Relaxed structures from a DFT study of one Na atom on free-standing monolayer h-BN with a single B vacancy, at 4% biaxial tension

They can include metastable forms and reference structures, such as a clean host or a free molecule. Learned potentials proposed many of the starting structures, and made any amorphous part.

A slab (B35N36Na), relaxed in r2SCAN+rVV10:
72
Lattice="15.5963 0 0 -7.7981 13.5068 0 0 0 14" pbc="T T F"
B 5.222 0.001 6.14
B 7.797 0.001 6.138
B 10.372 0.001 6.145
N 5.207 1.504 6.143
N 7.797 1.502 6.142
N 10.386 1.504 6.148
B 3.906 2.257 6.144
B 6.501 2.254 6.14
B 9.093 2.254 6.143
N 1.314 3.799 6.149
N 3.905 3.76 6.143
N 6.5 3.754 6.141
N 9.094 3.754 6.144
N 11.688 3.76 6.148
B -0.002 4.529 6.145
B 2.61 4.524 6.141
B 5.201 4.504 6.14
B 7.797 4.502 6.141
B 10.392 4.504 6.143
B 12.983 4.524 6.145
N -2.605 6.016 6.141
N -0.001 6.021 6.138
N 2.602 6.016 6.138
N 5.198 6.003 6.14
N 7.797 6 6.142
N 10.395 6.003 6.142
B 6.498 6.749 6.14
B 9.096 6.749 6.141
B -1.302 6.762 6.137
B 1.299 6.762 6.136
B 3.898 6.753 6.137
B 11.695 6.753 6.139
N -3.891 8.245 6.138
N 3.889 8.245 6.139
N 6.494 8.244 6.144
N 9.099 8.244 6.143
N -1.298 8.256 6.137
N 1.295 8.256 6.137
B -2.594 9 6.136
B -0.001 9.005 6.136
B 2.592 9 6.136
B 5.185 8.983 6.142
B 7.796 8.995 6.145
B 10.408 8.983 6.14
N -5.167 10.468 6.145
N -2.586 10.497 6.136
N -0.001 10.502 6.137
N 2.583 10.497 6.138
N 5.164 10.468 6.149
B -3.878 11.243 6.14
B 3.875 11.243 6.145
B -1.293 11.253 6.135
B 1.291 11.253 6.137
N -3.852 12.747 6.145
N -1.288 12.754 6.138
N 1.286 12.754 6.14
N 2.613 1.51 6.16
N 12.981 1.51 6.168
B -1.32 2.295 6.176
B 1.316 2.295 6.171
B 11.687 2.256 6.151
N -1.317 3.799 6.151
N 7.796 10.488 6.161
B -6.472 11.217 6.168
B 6.468 11.219 6.172
N 3.849 12.747 6.151
B -5.153 13.502 6.168
B 5.15 13.501 6.176
N -0.001 1.724 6.287
N -6.305 12.644 6.281
N 6.305 12.645 6.289
Na 0.001 -0.001 7.865
